Relaxed surfaces of BaZnSnS4 (Fdd2)

Miller indices refer to the conventional cell with roughly a = 21.5 Å, b = 22.0 Å, c = 12.7 Å. A slab's termination, or an adsorbate's site, needn't be the most stable one. Unless it was free, the lattice is the bulk crystal's, which may come from another functional.

A (121) slab (24 Ba, 96 S, 24 Sn and 24 Zn atoms), relaxed in r2SCAN+rVV10 with the first 64 atoms held:
168
Lattice="12.4357 0 0 -0.5119 30.8967 0 0 0 27.3509" pbc="T T F"
S 10.747 14.237 11.497
S 10.491 29.718 11.53
S 1.501 1.247 11.614
S 7.726 1.252 11.593
S 1.26 16.677 11.62
S 7.5 16.69 11.608
S 4.397 14.005 11.727
S 4.141 29.489 11.762
S 7.547 13.04 12.704
S 7.291 28.513 12.729
S 4.519 10.299 12.939
S 10.444 25.742 12.933
S 4.233 25.763 12.928
S 10.715 10.287 12.952
S 1.111 12.692 13.048
S 0.855 28.17 13.077
Zn 0.431 4.717 13.316
Zn 6.648 4.73 13.329
Sn 3.456 12.435 13.314
Zn 11.658 20.14 13.344
Sn 3.201 27.905 13.335
S 2.794 4.573 13.448
Zn 5.44 20.15 13.354
S 9.012 4.598 13.473
S 6.089 7.041 13.531
S 3.072 19.989 13.476
S 9.29 20.018 13.505
S 5.853 22.496 13.541
S 12.308 7.019 13.559
S -0.357 22.475 13.55
Sn 9.138 11.807 13.963
Sn 8.882 27.256 13.965
Ba 6.246 0.024 14.218
Ba 2.979 7.727 14.183
Ba 9.191 7.733 14.233
Ba 12.172 15.4 14.177
Ba 5.96 15.451 14.183
Ba 2.753 23.14 14.161
Ba 8.963 23.149 14.209
Ba -0.492 30.873 14.209
Zn 12.236 11.312 14.471
Zn 11.98 26.749 14.461
S 3.136 0.636 14.882
S 9.346 0.645 14.861
S 5.986 3.194 14.887
S 12.204 3.161 14.855
S 2.854 16.076 14.89
S 9.07 16.103 14.867
S -0.138 18.579 14.882
S 6.08 18.615 14.918
Sn 3.578 3.002 15.046
Sn 9.796 3.003 15.047
Zn 5.273 26.171 15.038
Zn 5.529 10.735 15.051
Sn 2.272 18.414 15.063
Sn 8.489 18.435 15.084
S 7.766 10.414 15.392
S 7.51 25.83 15.36
S 4.489 12.846 15.455
S 10.7 12.841 15.476
S 4.264 28.284 15.47
S 10.459 28.271 15.482
S 1.416 10.185 15.624
S 1.16 25.598 15.589
S 7.471 17.958 7.94
S 10.867 1.699 8.821
S 10.843 17.197 8.766
S 1.219 14.186 9.047
S 0.872 29.696 9.009
S 4.289 1.114 9.138
S 7.436 14.161 9.075
S 7.157 29.564 9.088
S 4.12 16.631 9.222
Sn 6.501 16.346 9.37
S 6.397 8.35 9.532
S 0.177 8.408 9.577
S 5.397 23.805 9.554
S 11.645 23.894 9.611
S 9.099 10.922 9.714
S 8.84 26.427 9.685
S 2.889 10.949 9.818
S 2.637 26.456 9.878
Sn 6.269 0.294 9.989
Sn 12.259 0.317 10.035
Zn 8.607 8.859 10.048
Sn 12.072 15.678 10.045
Zn 2.394 8.877 10.088
Zn 3.194 24.385 10.132
Zn 9.408 24.387 10.093
Ba 5.985 11.59 10.209
Ba 5.81 26.868 10.191
Ba 11.972 27.049 10.174
Ba 12.198 11.61 10.265
Ba 8.997 19.128 10.319
Ba 2.949 3.782 10.428
Ba 9.298 3.8 10.398
Ba 2.731 19.116 10.385
Zn 2.797 15.138 10.476
Zn 2.373 30.551 10.524
S 6.093 4.491 11.009
S 12.337 4.555 11.006
S 3.148 6.918 10.982
S 9.367 6.939 11.008
S 5.828 19.944 11.042
S 12.088 19.978 11.021
S 2.492 22.42 11.025
S 8.703 22.449 11.049
Zn 8.5 14.551 11.106
Sn 6.287 22.307 11.143
Zn 8.319 29.945 11.104
Sn 5.573 6.886 11.172
Sn 11.788 6.931 11.202
Sn 0.073 22.343 11.152
S 4.634 9.166 16.727
S 4.289 24.605 16.692
S 1.605 6.524 16.769
S 7.775 6.454 16.777
S 1.197 21.824 16.84
S 10.589 8.801 16.916
S 7.386 21.893 16.885
S 10.332 24.353 16.905
Zn 9.695 16.185 17.132
Zn 2.637 0.827 17.176
Zn 8.901 0.795 17.16
Sn 0.478 8.652 17.249
Zn 3.18 16.114 17.209
Sn 0.239 24.025 17.165
S 0.251 0.737 17.345
S 6.503 0.753 17.341
S 11.993 16.075 17.345
S 3.105 3.125 17.431
S 9.307 3.089 17.424
S 5.635 16.189 17.374
S 2.8 18.6 17.435
S 9.025 18.611 17.465
Ba 6.273 4.06 17.926
Ba -0.307 19.011 17.864
Ba 5.88 19.24 17.918
Ba 12.36 4.153 17.967
Sn 6.351 7.998 17.965
Ba 2.874 11.742 18.02
Sn 5.799 23.352 18.04
Sn 11.19 29.631 18.033
Sn 4.951 29.683 18.025
Ba 9.34 11.487 18.065
Zn 8.768 23.263 18.052
Ba 2.557 26.958 18.094
Ba 8.728 26.96 18.06
Zn 3.073 7.507 18.337
Sn 6.628 14.358 18.434
Zn 9.474 7.355 18.468
Zn 2.545 22.63 18.53
S -0.14 12.284 18.749
S 2.735 30.103 18.695
S 8.963 30.067 18.68
S 8.918 14.751 18.771
S 5.696 27.642 18.797
S 11.924 27.597 18.845
S 6.075 12.198 18.863
S 2.707 14.799 18.951
S 4.88 6.513 19.224
S 1.662 9.028 19.299
Sn 0.23 14.59 19.312
S 4.459 21.841 19.344
S 1.23 24.342 19.335
S 7.949 8.946 19.42
S 10.718 5.916 19.546
S 7.438 24.398 19.485

A (331) slab (24 Ba, 96 S, 24 Sn and 24 Zn atoms), relaxed in r2SCAN+rVV10 with the first 82 atoms held:
168
Lattice="15.2952 0 0 -7.479 20.5118 0 0 0 31.1321" pbc="T T F"
Zn -3.864 11.758 12.195
Zn -0.71 2.147 12.583
S 1.365 3.316 12.599
S 9.032 3.312 12.581
S 2.702 6.771 12.63
S 10.36 6.751 12.64
Sn -2.834 7.936 12.608
S -2.394 13.583 12.617
S 5.278 13.601 12.578
S -1.028 17.007 12.641
S 6.6 17.017 12.657
Sn 8.066 18.902 13.024
Ba 7.816 8.701 13.207
Ba 4.033 18.97 13.188
Zn 4.776 5.915 13.452
Zn 1.047 16.174 13.461
S 6.57 0.587 13.599
S 13.11 3.686 13.634
S 2.856 10.852 13.622
S 14.176 0.242 13.772
S 9.062 14.345 13.807
S 5.16 3.707 13.888
S 10.242 10.771 13.88
S 1.456 13.976 13.92
Sn 3.171 8.563 14.168
Sn -0.569 18.818 14.167
Ba 0.169 5.757 14.389
Ba -3.557 16.047 14.422
Zn 7.704 16.132 14.572
S 2.731 0.86 14.985
S 10.354 0.899 15.001
Zn 10.857 6.52 14.958
S -2.365 7.707 14.959
S 5.272 7.685 14.965
S -1.018 11.15 14.987
S 6.617 11.137 14.988
Sn 8.723 12.305 14.974
S -6.124 17.975 14.957
S 1.536 17.965 14.965
Sn 11.827 2.766 15.408
Ba 7.816 2.854 15.556
Ba 4.12 13.092 15.577
Sn 3.805 2.893 15.723
Sn 0.087 13.157 15.742
S 9.341 8.044 15.972
S 1.618 8.2 15.989
S -2.089 18.468 16.019
S 5.297 18.704 16.149
S 10.472 4.624 16.17
S 6.536 15.152 16.274
S 2.522 4.784 16.368
S -1.188 15.051 16.395
Zn 0.449 10.085 16.54
Zn -3.277 20.346 16.552
Ba -3.585 10.128 16.707
Ba -7.31 20.422 16.738
Zn 3.952 20.496 16.925
S 5.278 1.826 17.308
S 12.901 1.808 17.347
Zn 7.106 10.884 17.313
S 1.553 12.049 17.31
S 9.181 12.053 17.329
Sn 4.982 16.674 17.338
S -1.028 5.232 17.371
S 6.6 5.243 17.387
S -4.777 15.508 17.36
S 2.881 15.488 17.37
Sn 8.066 7.127 17.753
Ba 4.033 7.195 17.918
Ba 0.337 17.438 17.937
Zn 1.047 4.4 18.191
Zn -2.703 14.652 18.182
S -0.909 9.324 18.329
S 5.631 12.423 18.363
S -4.623 19.589 18.352
S 9.062 2.57 18.537
S 6.697 8.98 18.502
S -2.319 12.445 18.618
S 2.763 19.509 18.61
S 1.456 2.202 18.65
Sn -0.569 7.044 18.897
Sn -4.308 17.3 18.898
S 2.617 18.545 8.021
S 6.448 8.329 8.05
S 10.692 2.107 8.68
Ba -0.07 0.202 8.832
S 6.777 12.408 8.767
S 2.369 2.029 9.051
S -1.611 15.08 9.081
S 8.941 5.328 9.176
S 1.308 5.705 9.15
S 5.195 15.557 9.164
Zn 8.137 7.412 9.329
Zn 4.212 17.553 9.323
Sn 3.105 20.447 9.441
Sn 6.952 10.21 9.499
Ba 3.892 7.583 9.742
Ba -0.007 17.682 9.709
S -2.413 19.547 10.082
S 6.497 2.377 10.211
Sn 1.029 3.595 10.206
S 2.719 12.613 10.237
S 14.095 2.56 10.283
S 1.354 9.277 10.318
S 9.016 9.272 10.34
S 10.424 12.723 10.279
S 5.235 19.447 10.252
Zn 0.359 7.342 10.468
Sn -3.293 14.522 10.57
Zn -4.031 18.305 10.744
Ba 11.484 4.289 10.829
Ba 7.808 14.491 10.834
Sn 7.587 4.367 10.913
Sn 3.835 14.603 10.904
S -5.904 19.736 11.238
S 1.649 20.008 11.343
S 5.432 9.791 11.394
S -2.551 9.959 11.423
S -4.796 16.323 11.354
S -1.338 6.338 11.56
S 6.278 6.273 11.628
S 2.543 16.537 11.58
Ba 3.942 1.407 11.798
Zn 7.895 1.358 11.778
Zn 4.157 11.619 11.786
Ba 0.15 11.672 11.876
Ba 8.036 14.491 19.067
Ba 11.82 4.21 19.151
Zn 7.706 4.337 19.275
S 7.038 19.62 19.553
Sn 8.729 0.54 19.744
S 1.553 6.205 19.657
S 10.597 9.68 19.688
Zn 3.27 15.397 19.726
S -2.19 16.445 19.652
S 5.42 16.456 19.729
S 9.115 6.223 19.753
S -0.837 19.838 19.787
S 2.933 9.706 19.875
Sn 4.337 11.717 20.208
Ba 4.097 1.342 20.269
Ba 0.32 11.737 20.263
Sn -0.093 1.347 20.377
Sn -3.679 11.773 20.503
S -2.145 6.701 20.699
Zn -2.763 8.827 20.678
S -5.743 16.929 20.838
Zn -6.406 19.066 20.77
S 1.834 16.979 20.85
S 2.957 13.484 20.999
S 6.574 3.405 21.057
Ba 4.399 19.248 21.146
S 13.169 2.154 21.199
Ba 8.108 8.864 21.232
S 10.128 13.378 21.328
Zn 4.365 8.915 21.404
Sn 4.821 4.822 21.698
Zn 0.259 18.885 21.697
S 5.521 7.076 21.923
S 1.513 0.397 21.977
S -2.175 10.592 21.984
S 5.646 10.713 22.01
S 9.226 0.191 22.065
S 2.894 3.752 22.121
S -0.738 14.004 22.074
Ba -3.163 15.678 22.43
Sn 0.773 15.763 22.828
S -0.841 17.658 23.237

A (153) slab (32 Ba, 128 S, 32 Sn and 32 Zn atoms), relaxed in r2SCAN+rVV10 with the first 98 atoms held:
224
Lattice="19.8735 0 0 1.4457 24.8049 0 0 0 29.3364" pbc="T T F"
S 9.688 8.561 12.347
S 17.016 1.816 12.44
S 19.612 8.558 12.369
Sn 12.272 19.439 12.406
Ba 7.464 19.634 12.433
S 10.416 20.984 12.37
S 20.336 20.962 12.369
Ba 16.673 7.201 12.475
Sn 0.802 6.41 12.644
S 7.37 13.944 12.6
S 6.81 1.881 12.711
S 17.442 14.308 12.676
Sn 12.004 8.362 12.976
Zn 5.542 12.483 13.017
Sn 2.789 20.765 12.975
S 18.857 4.87 13.074
Zn 14.426 11.439 13.14
S 8.888 5 13.186
Ba 9.591 11.688 13.217
S 9.358 17.102 13.188
S 19.525 17.422 13.158
Zn 5.222 23.833 13.152
Ba 20.297 24.083 13.233
Zn 15.46 24.323 13.221
S 6.613 10.379 13.329
S 16.538 10.355 13.323
S 7.351 22.765 13.301
S 17.29 22.804 13.331
S 4.79 5.024 13.85
S 14.716 5.038 13.851
Sn 7.385 15.91 13.931
Ba 2.534 16.163 13.931
S 5.524 17.444 13.852
S 15.419 17.423 13.867
S 13.538 23.123 13.92
Ba 11.747 3.729 13.969
Sn 6.933 3.927 14.002
S 12.525 10.497 13.992
Sn 17.576 16.343 13.982
S 3.337 22.878 14.023
S 2.444 10.449 14.077
Sn 15.772 2.895 14.15
Zn 9.362 7.094 14.205
Zn 20.029 19.49 14.215
S 3.945 1.033 14.407
S 14.585 13.452 14.383
S 13.928 1.378 14.548
Zn 0.647 8.962 14.533
Ba 4.667 8.169 14.677
S 4.427 13.611 14.659
Ba 15.375 20.563 14.691
Zn 10.567 20.8 14.739
S 1.726 6.85 14.823
S 11.647 6.866 14.834
S 2.455 19.261 14.825
S 12.396 19.267 14.809
S 9.805 1.529 15.379
S 19.755 1.532 15.358
Sn 2.465 12.41 15.416
Ba 17.53 12.605 15.443
S 10.529 13.933 15.379
S 20.482 13.955 15.38
S 8.655 19.592 15.45
Ba 6.866 0.172 15.485
S 17.437 6.915 15.61
S 7.635 7.278 15.687
S 18.322 19.657 15.721
Sn 12.314 24.186 15.654
Sn 2.197 1.333 15.986
Zn 15.609 5.454 16.028
Sn 12.856 13.736 15.985
Zn 4.618 4.41 16.15
S 10.496 22.646 16.084
Ba 19.658 4.659 16.227
S 19.424 10.073 16.198
S 9.718 10.393 16.168
Zn 15.288 16.804 16.162
Ba 10.49 17.054 16.244
Zn 5.653 17.294 16.231
S 20.4 22.776 16.196
S 6.731 3.326 16.333
S 16.679 3.35 16.339
S 17.418 15.736 16.311
S 7.483 15.775 16.341
Sn 17.451 8.881 16.942
Ba 12.601 9.134 16.941
S 5.612 10.394 16.877
S 15.591 10.415 16.863
S 3.731 16.094 16.931
S 6.355 22.814 16.861
S 16.303 22.8 16.86
S 2.718 3.468 17.002
Sn 7.769 9.314 16.992
S 13.403 15.849 17.033
Ba 3.385 21.505 16.979
Sn 18.445 21.702 17.013
S 12.511 3.42 17.087
Sn 7.411 20.671 17.161
S 12.107 12.536 8.057
S 12.755 2.28 8.374
S 3.624 14.647 8.471
S 10.703 8.435 8.843
Ba 13.415 9.89 8.945
S 9.559 15.527 9.33
S 8.889 3.149 9.355
S 7 8.845 9.423
Zn 9.124 9.829 9.411
S 19.575 15.576 9.361
Ba 15.542 2.011 9.6
Sn 10.65 13.414 9.637
Ba 6.563 14.479 9.575
S 17.195 21.001 9.627
S 16.443 8.889 9.68
S 7.529 21.221 9.73
Sn 11.196 2.9 9.953
Sn 2.01 15.331 9.971
Ba 8.704 6.213 10.125
S 8.742 11.928 10.099
S 9.436 24.406 10.136
S 18.721 11.98 10.192
S 19.088 24.361 10.181
Ba 19.263 18.586 10.266
S 5.81 4.971 10.43
S 15.779 4.961 10.355
S 6.493 17.423 10.391
S 16.431 17.467 10.488
Zn 15.735 19.519 10.6
Zn 13.78 5.665 10.769
S 4.683 12.039 10.833
Zn 4.527 18.231 10.811
S 2.06 5.403 10.922
Zn 4.191 6.329 10.901
Sn 16.749 10.861 10.932
S 14.636 12.097 10.886
Sn 17.281 23.027 10.889
Sn 7.45 23.273 10.899
S 5.355 24.444 10.894
S 15.278 24.442 10.889
Ba 1.669 10.896 11.023
S 2.411 17.525 11.026
S 12.246 17.523 11.039
Ba 12.252 23.305 10.957
Zn 8.475 1.675 11.106
S 11.662 5.054 11.078
Sn 5.75 9.897 11.116
Zn 19.145 14.099 11.12
S 4.483 20.476 11.338
Zn 10.45 16.034 11.43
Ba 3.815 2.713 11.515
S 13.762 7.958 11.464
Ba 14.494 15.27 11.544
S 3.826 8.463 11.56
S 14.173 20.761 11.676
S 0.914 1.432 11.817
S 10.763 1.473 11.911
S 1.549 13.89 11.919
S 11.53 13.918 11.861
Zn 19.198 2.794 12.289
Zn 19.267 0.067 17.169
Zn 10.122 12.515 17.264
Zn 10.632 2.009 17.504
S 4.74 6.446 17.496
S 15.394 18.868 17.536
S 5.538 19.179 17.541
Ba 14.583 1.058 17.607
Sn 12.373 5.66 17.674
S 14.505 6.627 17.677
Ba 5.692 13.61 17.707
Zn 20.554 13.809 17.714
S 2.577 12.304 17.848
S 12.482 12.237 17.867
S 13.127 24.686 17.911
S 3.149 24.678 17.963
S 0.758 7.034 18.301
S 1.416 19.219 18.285
Ba 7.763 5.749 18.433
Ba 18.329 17.885 18.436
S 18.618 12.585 18.514
S 11.397 19.278 18.453
S 10.734 6.988 18.58
S 9.064 24.692 18.612
S 17.553 0.285 18.651
Sn 2.447 17.004 18.704
S 8.434 12.537 18.764
Zn 16.023 21.555 18.813
Sn 7.382 2.197 18.938
Zn 5.388 9.272 18.867
Zn 16.388 10.811 19.042
Zn 7.152 23.286 19.004
Sn 17.375 2.588 19.104
Sn 3.059 6.837 19.135
Ba 0.665 10.138 19.085
Ba 11.252 22.361 19.059
S 9.533 3.137 19.156
S 10.475 15.55 19.15
S 20.48 15.57 19.186
Sn 13.719 19.16 19.207
S 19.61 3.381 19.265
S 7.549 8.705 19.331
S 18.189 21.054 19.325
S 17.612 8.869 19.351
S 8.241 21.16 19.415
Zn 0.515 5.389 19.829
Ba 13.562 14.529 19.825
Zn 11.366 17.412 19.838
S 15.377 3.251 19.924
S 5.782 3.531 19.915
S 16.413 15.861 19.92
Ba 2.816 2.331 19.975
S 6.575 15.63 19.958
S 14.155 21.377 20.046
S 3.543 8.977 20.1
Zn 2.644 19.695 20.105
S 4.161 21.325 20.259
Sn 17.483 13.791 20.354
Ba 6.376 18.538 20.388
Sn 8.622 14.344 20.476
Sn 3.837 23.677 20.483
S 15.607 12.205 20.608
S 6.06 24.507 20.571
S 3.419 17.701 20.838
S 2.496 5.327 20.943
S 13.315 17.586 20.979
S 0.917 0.208 21.573

A (153) slab (32 Ba, 128 S, 32 Sn and 32 Zn atoms), relaxed in r2SCAN+rVV10 with the first 98 atoms held:
224
Lattice="19.8735 0 0 1.4457 24.8049 0 0 0 29.3364" pbc="T T F"
S 9.688 8.561 12.347
S 17.016 1.816 12.44
S 19.612 8.558 12.369
Sn 12.272 19.439 12.406
Ba 7.464 19.634 12.433
S 10.416 20.984 12.37
S 20.336 20.962 12.369
Ba 16.673 7.201 12.475
Sn 0.802 6.41 12.644
S 7.37 13.944 12.6
S 6.81 1.881 12.711
S 17.442 14.308 12.676
Sn 12.004 8.362 12.976
Zn 5.542 12.483 13.017
Sn 2.789 20.765 12.975
S 18.857 4.87 13.074
Zn 14.426 11.439 13.14
S 8.888 5 13.186
Ba 9.591 11.688 13.217
S 9.358 17.102 13.188
S 19.525 17.422 13.158
Zn 5.222 23.833 13.152
Ba 20.297 24.083 13.233
Zn 15.46 24.323 13.221
S 6.613 10.379 13.329
S 16.538 10.355 13.323
S 7.351 22.765 13.301
S 17.29 22.804 13.331
S 4.79 5.024 13.85
S 14.716 5.038 13.851
Sn 7.385 15.91 13.931
Ba 2.534 16.163 13.931
S 5.524 17.444 13.852
S 15.419 17.423 13.867
S 13.538 23.123 13.92
Ba 11.747 3.729 13.969
Sn 6.933 3.927 14.002
S 12.525 10.497 13.992
Sn 17.576 16.343 13.982
S 3.337 22.878 14.023
S 2.444 10.449 14.077
Sn 15.772 2.895 14.15
Zn 9.362 7.094 14.205
Zn 20.029 19.49 14.215
S 3.945 1.033 14.407
S 14.585 13.452 14.383
S 13.928 1.378 14.548
Zn 0.647 8.962 14.533
Ba 4.667 8.169 14.677
S 4.427 13.611 14.659
Ba 15.375 20.563 14.691
Zn 10.567 20.8 14.739
S 1.726 6.85 14.823
S 11.647 6.866 14.834
S 2.455 19.261 14.825
S 12.396 19.267 14.809
S 9.805 1.529 15.379
S 19.755 1.532 15.358
Sn 2.465 12.41 15.416
Ba 17.53 12.605 15.443
S 10.529 13.933 15.379
S 20.482 13.955 15.38
S 8.655 19.592 15.45
Ba 6.866 0.172 15.485
S 17.437 6.915 15.61
S 7.635 7.278 15.687
S 18.322 19.657 15.721
Sn 12.314 24.186 15.654
Sn 2.197 1.333 15.986
Zn 15.609 5.454 16.028
Sn 12.856 13.736 15.985
Zn 4.618 4.41 16.15
S 10.496 22.646 16.084
Ba 19.658 4.659 16.227
S 19.424 10.073 16.198
S 9.718 10.393 16.168
Zn 15.288 16.804 16.162
Ba 10.49 17.054 16.244
Zn 5.653 17.294 16.231
S 20.4 22.776 16.196
S 6.731 3.326 16.333
S 16.679 3.35 16.339
S 17.418 15.736 16.311
S 7.483 15.775 16.341
Sn 17.451 8.881 16.942
Ba 12.601 9.134 16.941
S 5.612 10.394 16.877
S 15.591 10.415 16.863
S 3.731 16.094 16.931
S 6.355 22.814 16.861
S 16.303 22.8 16.86
S 2.718 3.468 17.002
Sn 7.769 9.314 16.992
S 13.403 15.849 17.033
Ba 3.385 21.505 16.979
Sn 18.445 21.702 17.013
S 12.511 3.42 17.087
Sn 7.411 20.671 17.161
S 12.127 12.56 8.063
S 12.756 2.278 8.38
S 3.619 14.648 8.47
S 10.705 8.438 8.841
Ba 13.416 9.898 8.94
S 9.553 15.527 9.335
S 8.889 3.16 9.354
S 7 8.847 9.418
Zn 9.124 9.827 9.408
S 19.568 15.573 9.353
Ba 15.548 2.004 9.604
Sn 10.654 13.419 9.64
Ba 6.56 14.466 9.577
S 17.195 20.997 9.628
S 16.439 8.891 9.676
S 7.504 21.225 9.726
Sn 11.191 2.907 9.957
Sn 2.002 15.336 9.971
Ba 8.712 6.217 10.13
S 8.749 11.927 10.096
S 9.443 24.408 10.142
S 18.721 11.978 10.189
S 19.086 24.359 10.177
S 15.78 4.96 10.349
Ba 19.267 18.587 10.269
S 5.811 4.974 10.437
S 6.491 17.391 10.425
S 16.431 17.465 10.493
Zn 15.734 19.518 10.602
Zn 13.784 5.672 10.772
S 4.682 12.037 10.833
Zn 4.529 18.23 10.825
S 2.059 5.4 10.921
Zn 4.186 6.329 10.903
Sn 16.75 10.862 10.934
S 14.636 12.095 10.886
Sn 17.282 23.023 10.889
Sn 7.458 23.272 10.899
S 5.362 24.446 10.894
S 15.279 24.44 10.887
Ba 1.666 10.895 11.027
S 2.41 17.526 11.022
S 12.247 17.524 11.037
Ba 12.252 23.306 10.959
Zn 8.473 1.677 11.101
S 11.666 5.058 11.079
Sn 5.752 9.897 11.116
Zn 19.14 14.1 11.116
S 4.489 20.476 11.348
Zn 10.451 16.038 11.431
Ba 3.82 2.709 11.519
S 13.763 7.963 11.461
S 3.826 8.464 11.557
Ba 14.492 15.266 11.552
S 14.172 20.762 11.675
S 0.923 1.433 11.841
S 10.765 1.477 11.909
S 1.548 13.891 11.915
S 11.529 13.921 11.865
Zn 19.198 2.793 12.294
Zn 19.267 0.066 17.169
Zn 10.134 12.512 17.263
Zn 10.634 2.008 17.505
S 4.739 6.448 17.495
S 15.391 18.871 17.535
S 5.539 19.18 17.541
Ba 14.583 1.056 17.609
Sn 12.38 5.655 17.694
S 14.508 6.625 17.681
Ba 5.676 13.607 17.695
Zn 20.529 13.79 17.718
S 2.578 12.301 17.846
S 12.483 12.235 17.863
S 13.126 24.683 17.911
S 3.148 24.679 17.963
S 0.755 7.039 18.299
S 1.413 19.217 18.283
Ba 7.76 5.748 18.434
Ba 18.322 17.872 18.448
S 18.597 12.584 18.518
S 11.398 19.263 18.465
S 10.733 6.984 18.583
S 9.069 24.69 18.611
S 17.553 0.284 18.652
Sn 2.439 17 18.702
S 8.431 12.535 18.756
Zn 16.021 21.545 18.809
Sn 7.385 2.193 18.944
Zn 5.386 9.272 18.867
Zn 16.428 10.849 19.036
Zn 7.153 23.29 19.002
Sn 17.376 2.587 19.11
Sn 3.054 6.844 19.132
Ba 0.645 10.154 19.092
S 10.509 15.521 19.149
Ba 11.258 22.348 19.056
S 9.534 3.136 19.156
S 20.48 15.563 19.183
Sn 13.724 19.148 19.216
S 19.608 3.384 19.266
S 7.549 8.706 19.33
S 17.612 8.868 19.347
S 18.189 21.054 19.324
S 8.241 21.163 19.415
Zn 0.512 5.395 19.828
Ba 13.641 14.511 19.825
Zn 11.383 17.392 19.845
S 15.375 3.247 19.927
S 5.782 3.53 19.914
S 6.584 15.658 19.936
S 16.446 15.835 19.897
Ba 2.815 2.336 19.977
S 14.154 21.37 20.046
S 3.541 8.982 20.098
Zn 2.64 19.692 20.102
S 4.154 21.326 20.259
Sn 8.62 14.368 20.423
Ba 6.364 18.575 20.397
Sn 17.544 13.783 20.46
Sn 3.837 23.681 20.478
S 15.626 12.193 20.63
S 6.061 24.509 20.57
S 3.421 17.7 20.832
S 2.494 5.331 20.94
S 13.325 17.575 20.988
S 0.919 0.21 21.573
